Relaxed surfaces of SbIr3Mg2 (P-3m1)

Miller indices refer to the conventional cell with roughly a = 4.4 Å, c = 5.4 Å. A slab's termination, or an adsorbate's site, needn't be the most stable one. Unless it was free, the lattice is the bulk crystal's, which may come from another functional.

A (11-20) slab (15 Ir, 10 Mg and 5 Sb atoms), relaxed in r2SCAN:
30
Lattice="5.4116 0 0 0 7.6831 0 0 0 23.1917" pbc="T T F"
Sb 0 0 6.951
Mg 3.627 2.588 6.969
Mg 1.785 5.095 6.969
Ir 2.706 0 7.299
Ir 0.954 2.441 7.369
Ir 4.457 5.242 7.369
Sb 0 3.842 9.34
Mg 1.915 1.272 9.428
Ir 4.561 1.258 9.415
Ir 2.706 3.842 9.361
Ir 0.851 6.425 9.415
Mg 3.497 6.411 9.428
Sb 0 0 11.596
Ir 2.706 0 11.596
Ir 0.844 2.577 11.596
Mg 3.516 2.575 11.596
Mg 1.895 5.108 11.596
Ir 4.568 5.106 11.596
Mg 1.915 1.272 13.764
Ir 4.561 1.258 13.776
Ir 2.706 3.842 13.831
Ir 0.851 6.425 13.776
Mg 3.497 6.411 13.764
Sb 0 3.842 13.852
Ir 0.954 2.441 15.823
Ir 4.457 5.242 15.823
Ir 2.706 0 15.893
Sb 0 0 16.24
Mg 3.627 2.588 16.223
Mg 1.785 5.095 16.223

A (10-12) slab (15 Ir, 10 Mg and 5 Sb atoms), relaxed in r2SCAN:
30
Lattice="4.4358 0 0 0 9.3977 0 0 0 23.312" pbc="T T F"
Mg 0 9.375 6.962
Sb 0 3.131 7.066
Mg 0 6.253 7.129
Ir 2.218 1.676 7.443
Ir 2.218 4.561 7.391
Ir 2.218 7.818 7.423
Sb 2.218 0.001 9.436
Ir 0 1.527 9.411
Mg 2.218 6.171 9.397
Ir 0 4.688 9.475
Ir 0 7.81 9.486
Mg 2.218 3.177 9.571
Mg 0 3.046 11.602
Ir 2.218 7.775 11.591
Mg 0 0.021 11.71
Ir 2.218 1.534 11.656
Ir 2.218 4.69 11.721
Sb 0 6.233 11.656
Mg 2.218 9.288 13.741
Ir 0 4.655 13.826
Ir 0 7.777 13.837
Ir 0 1.541 13.901
Sb 2.218 3.066 13.876
Mg 2.218 6.294 13.916
Ir 2.218 1.391 15.869
Ir 2.218 4.647 15.889
Ir 2.218 7.904 15.922
Mg 0 6.213 16.183
Sb 0 9.334 16.246
Mg 0 3.09 16.35

A (10-10) slab (12 Ir, 8 Mg and 4 Sb atoms), relaxed in r2SCAN:
24
Lattice="4.4358 0 0 0 5.4116 0 0 0 28.4057" pbc="T T F"
Mg 0 3.683 7.076
Ir 0 1.034 7.486
Sb 2.218 0.064 8.284
Ir 2.218 2.851 8.405
Mg 0 1.974 9.786
Ir 0 4.599 9.784
Ir 2.218 0.839 11.009
Mg 2.218 3.53 10.965
Sb 0 0.019 12.278
Ir 0 2.734 12.31
Mg 2.218 1.888 13.542
Ir 2.218 4.548 13.583
Ir 0 0.864 14.823
Mg 0 3.524 14.864
Ir 2.218 2.678 16.095
Sb 2.218 5.393 16.128
Mg 0 1.882 17.441
Ir 0 4.573 17.396
Ir 2.218 0.813 18.622
Mg 2.218 3.438 18.62
Ir 0 2.56 20
Sb 0 5.347 20.121
Ir 2.218 4.378 20.92
Mg 2.218 1.729 21.33

A (10-11) slab (30 Ir, 20 Mg and 10 Sb atoms), relaxed in r2SCAN:
60
Lattice="6.9973 0 0 -2.812 8.4142 0 0 0 29.9827" pbc="T T F"
Ir 1.662 0.799 7.54
Mg -0.167 2.587 7.619
Mg -1.351 6.497 7.723
Ir 3.525 8.206 8.344
Sb 4.112 1.321 8.477
Ir 4.64 3.923 8.474
Sb 2.679 5.647 8.56
Ir 2.037 3.042 9.285
Ir 0.762 7.255 9.35
Mg -0.085 4.661 9.64
Mg 1.308 0.426 9.915
Ir 6.226 2.13 10.307
Ir 4.868 6.271 10.326
Mg 4.197 3.738 10.935
Mg 2.843 7.973 10.877
Ir 3.464 1.151 11.326
Ir 2.047 5.356 11.29
Sb 1.359 2.796 11.803
Sb -0.03 7.004 11.844
Ir -0.698 4.447 12.411
Ir 0.696 0.234 12.469
Mg 5.501 1.84 12.854
Mg 4.086 6.042 12.854
Ir 2.064 7.698 13.444
Ir 3.452 3.494 13.451
Mg 2.845 0.948 13.978
Mg 1.43 5.157 13.977
Ir 0.639 2.552 14.436
Ir -0.772 6.761 14.443
Sb 5.565 4.196 14.964
Sb 4.146 8.403 15.018
Ir 4.887 1.633 15.546
Ir 3.485 5.839 15.54
Mg 2.681 3.237 16.004
Mg 1.284 7.442 16.006
Ir 2.073 0.691 16.532
Ir 0.65 4.902 16.538
Mg 0.024 2.346 17.128
Mg -1.373 6.557 17.129
Ir 4.83 3.951 17.514
Ir 3.411 8.152 17.571
Sb 2.743 5.596 18.138
Sb 4.167 1.39 18.179
Ir 2.061 3.034 18.657
Ir 0.667 7.244 18.693
Mg 1.329 0.448 19.048
Mg -0.13 4.627 19.106
Ir 6.297 2.055 19.676
Ir 4.843 6.328 19.657
Mg 4.218 3.759 20.068
Mg 2.799 7.939 20.342
Ir 1.951 5.344 20.633
Ir 3.489 1.143 20.698
Sb 0.034 6.952 21.423
Ir 0.886 0.262 21.509
Sb 1.413 2.864 21.506
Ir -0.811 4.393 21.639
Mg 4.065 6.102 22.259
Mg 5.693 1.598 22.364
Ir 3.864 3.386 22.443

A (10-11) slab (60 Ir, 40 Mg and 20 Sb atoms), relaxed in r2SCAN with the first 60 atoms held:
120
Lattice="9.3977 0 0 3.1651 12.5302 0 0 0 30.5555" pbc="T T F"
Mg 5.252 1.015 11.438
Mg 8.393 4.148 11.438
Mg 2.136 7.28 11.438
Mg 5.277 10.413 11.438
Ir 2.561 0.573 11.882
Ir 5.702 3.705 11.882
Ir 8.843 6.838 11.882
Ir 2.586 9.97 11.882
Sb 9.373 0.024 12.432
Sb 3.116 3.157 12.432
Sb 6.257 6.29 12.432
Sb 9.398 9.422 12.432
Ir 9.928 2.609 12.981
Ir 3.671 5.741 12.981
Ir 6.812 8.874 12.981
Ir 9.952 12.007 12.981
Mg 7.237 2.166 13.425
Mg 10.378 5.299 13.425
Mg 4.121 8.431 13.425
Mg 7.261 11.564 13.425
Ir 4.674 1.595 13.998
Ir 7.815 4.727 13.998
Ir 10.956 7.86 13.998
Ir 4.699 10.992 13.998
Mg 2.112 1.023 14.571
Mg 5.252 4.156 14.571
Mg 8.393 7.289 14.571
Mg 11.534 10.421 14.571
Ir 8.818 0.581 15.015
Ir 2.561 3.713 15.015
Ir 5.702 6.846 15.015
Ir 8.843 9.978 15.015
Sb 6.233 0.033 15.564
Sb 9.373 3.165 15.564
Sb 3.116 6.298 15.564
Sb 6.257 9.43 15.564
Ir 6.787 2.617 16.114
Ir 9.928 5.75 16.114
Ir 3.671 8.882 16.114
Ir 6.812 12.015 16.114
Mg 4.096 2.174 16.558
Mg 7.237 5.307 16.558
Mg 10.378 8.439 16.558
Mg 4.121 11.572 16.558
Ir 1.534 1.603 17.13
Ir 4.674 4.736 17.13
Ir 7.815 7.868 17.13
Ir 10.956 11.001 17.13
Mg 8.369 1.032 17.703
Mg 2.112 4.164 17.703
Mg 5.252 7.297 17.703
Mg 8.393 10.429 17.703
Ir 5.678 0.589 18.147
Ir 8.818 3.721 18.147
Ir 2.561 6.854 18.147
Ir 5.702 9.987 18.147
Sb 3.092 0.041 18.697
Sb 6.233 3.173 18.697
Sb 9.373 6.306 18.697
Sb 3.116 9.438 18.697
Mg 4.069 11.614 7.245
Ir 1.493 1.56 8.051
Ir 10.951 11.118 8.051
Mg 8.299 1.179 8.175
Mg 8.354 10.409 8.247
Mg 2.08 4.186 8.289
Mg 5.231 7.307 8.323
Ir 5.712 0.6 8.937
Ir 5.618 10.048 8.934
Ir 8.786 3.784 8.963
Ir 2.487 6.883 9.003
Sb 3.194 0.02 9.115
Sb 6.195 3.195 9.138
Sb 9.317 6.362 9.131
Sb 3.1 9.395 9.118
Ir 3.689 2.599 9.899
Ir 6.848 5.692 9.922
Ir 9.911 8.885 9.9
Ir 3.639 12.066 9.942
Mg 4.153 5.252 10.178
Mg 7.272 8.394 10.174
Mg 0.949 2.195 10.373
Mg 10.382 11.586 10.399
Ir 7.799 1.617 10.901
Ir 1.584 4.726 10.89
Ir 4.713 7.822 10.885
Ir 7.821 10.962 10.885
Ir 3.651 2.619 19.242
Ir 6.788 5.76 19.238
Ir 9.914 8.919 19.25
Ir 3.663 11.991 19.191
Mg 0.924 2.155 19.641
Mg 7.249 8.46 19.613
Mg 4.083 5.342 19.659
Mg 10.393 11.582 19.665
Ir 1.523 4.7 20.248
Ir 7.811 11.035 20.233
Ir 7.743 1.645 20.293
Ir 4.701 7.925 20.254
Mg 2.092 7.275 20.681
Mg 5.228 10.528 20.942
Mg 5.228 1.069 21.01
Mg 8.33 4.168 21.004
Ir 2.523 0.641 21.19
Ir 5.589 3.841 21.157
Ir 8.796 6.83 21.172
Ir 2.612 9.983 21.249
Ir 3.203 12.476 21.755
Sb 3.175 3.194 21.993
Sb 6.276 6.268 21.978
Ir 0.676 2.495 22.132
Ir 6.949 8.824 22.061
Ir 10.053 11.821 22.143
Ir 3.643 5.829 22.184
Sb 9.493 9.284 22.184
Mg 10.394 5.359 22.822
Mg 7.272 11.461 22.786
Sb 7.723 1.667 22.992
Mg 4.493 8.646 22.976
Ir 2.105 7.877 23.053
